Relaxed point defects in CaNi3 (P63/mmc)

Each is one defect in a periodic cell, named by the atoms that it adds and removes. Nearby atoms may have rearranged, and its site needn't be the most stable one. Unless it was free, the lattice is the bulk crystal's, which may come from another functional.

One Ni vacancy (Ca14Ni41, net moment 6.3 μB), relaxed in r2SCAN:
55
Lattice="3.9951 0 -9.5727 1.9976 10.3796 0 7.9903 -6.9198 0" pbc="T T T"
Ni 7.991 6.92 -9.571
Ni 9.987 -3.46 -9.534
Ni 3.994 -0.002 -9.549
Ni 7.987 -2.302 -9.257
Ni 5.996 1.154 -9.257
Ni 9.985 1.154 -9.287
Ni 7.993 4.612 -9.279
Ni 5.992 8.07 -9.26
Ni 11.988 -2.307 -9.236
Ni 11.981 4.61 -9.238
Ca 5.996 -1.151 -7.175
Ca 9.989 -1.151 -7.173
Ca 7.99 2.306 -7.188
Ca 11.984 2.306 -7.175
Ca 5.994 5.767 -7.174
Ca 9.987 5.764 -7.17
Ca 3.993 2.306 -7.027
Ni 9.99 -5.766 -5.114
Ni 8.017 -2.327 -5.075
Ni 5.995 1.153 -5.13
Ni 9.989 1.154 -5.094
Ni 3.996 4.614 -5.124
Ni 7.963 4.602 -5.079
Ni 6 8.104 -5.084
Ni 5.994 -3.46 -4.764
Ni 10.025 -3.484 -4.828
Ni 4.001 0.042 -4.837
Ni 7.994 -0.001 -4.802
Ni 5.956 3.441 -4.843
Ni 9.987 3.459 -4.794
Ni 3.996 6.923 -4.798
Ni 7.994 -4.623 -4.45
Ni 6.001 -1.147 -4.456
Ni 7.977 2.306 -4.459
Ni 5.984 5.768 -4.456
Ni 4.004 9.238 -4.451
Ni 9.996 -1.164 -4.45
Ca 3.995 -2.308 -2.378
Ca 7.99 -2.314 -2.363
Ca 1.973 1.146 -2.385
Ca 6.006 1.145 -2.409
Ca 9.986 1.152 -2.386
Ca 3.997 4.629 -2.403
Ca 7.999 4.617 -2.364
Ni 1.994 -1.152 -0.303
Ni 5.995 -1.157 -0.3
Ni 3.993 2.306 -0.333
Ni 7.992 2.306 -0.303
Ni 1.998 5.765 -0.302
Ni 5.995 5.769 -0.298
Ni 7.988 -4.615 -0.224
Ni 3.995 0.001 -0.03
Ni 7.99 -0.001 -0.001
Ni 2 3.459 -0.005
Ni 5.991 3.459 -0.03
